Relaxed structures from a DFT study of these cases:
- bulk tetragonal (P4mm) PbTiO3; stress-free
- bulk CsCl-type CoAl; stress-free
- a shorted capacitor of tetragonal (P4mm) PbTiO3 (001) between Co-ended CoAl(001) electrodes; 17 cation planes thick, ending in TiO2, CsCl-type CoAl strained to fit the film, abrupt single-domain model

They can include metastable forms, forms that only their symmetry keeps from distorting, and reference structures, such as a clean host or a free molecule. Many lattices were held, and may come from another functional. Learned potentials proposed many of the starting structures, and made any amorphous part.

A periodic stack of film and electrode (6 Al, 8 Co, 26 O, 8 Pb and 9 Ti atoms), relaxed in r2SCAN+rVV10 with its third lattice vector free:
57
Lattice="3.8785 0 0 0 3.8785 0 0 0 44.9443" pbc="T T T"
Pb 0 0 -0.002
O 1.939 0 1.677
O 0 1.939 1.677
Ti 1.939 1.939 1.954
O 1.939 1.939 3.758
Pb 0 0 4.105
O 1.939 0 5.776
O 0 1.939 5.776
Ti 1.939 1.939 6.048
O 1.939 1.939 7.852
Pb 0 0 8.202
O 1.939 0 9.874
O 0 1.939 9.874
Ti 1.939 1.939 10.147
O 1.939 1.939 11.95
Pb 0 0 12.3
O 1.939 0 13.971
O 0 1.939 13.971
Ti 1.939 1.939 14.243
O 1.939 1.939 16.047
Pb 0 0 16.397
O 1.939 0 18.07
O 0 1.939 18.07
Ti 1.939 1.939 18.344
O 1.939 1.939 20.147
Pb 0 0 20.496
O 1.939 0 22.167
O 0 1.939 22.167
Ti 1.939 1.939 22.439
O 1.939 1.939 24.245
Pb 0 0 24.59
O 1.939 0 26.26
O 0 1.939 26.26
Ti 1.939 1.939 26.523
O 1.939 1.939 28.343
Pb 0 0 28.661
O 1.939 0 30.297
O 0 1.939 30.297
Ti 1.939 1.939 30.519
Co 1.939 0 32.213
Co 0 1.939 32.213
Al 0 0 33.557
Al 1.939 1.939 33.577
Co 1.939 0 35.019
Co 0 1.939 35.019
Al 0 0 36.447
Al 1.939 1.939 36.45
Co 1.939 0 37.866
Co 0 1.939 37.866
Al 0 0 39.327
Al 1.939 1.939 39.328
Co 1.939 0 40.689
Co 0 1.939 40.689
O 1.939 0 42.538
O 0 1.939 42.538
Ti 1.939 1.939 42.814
O 1.939 1.939 44.616
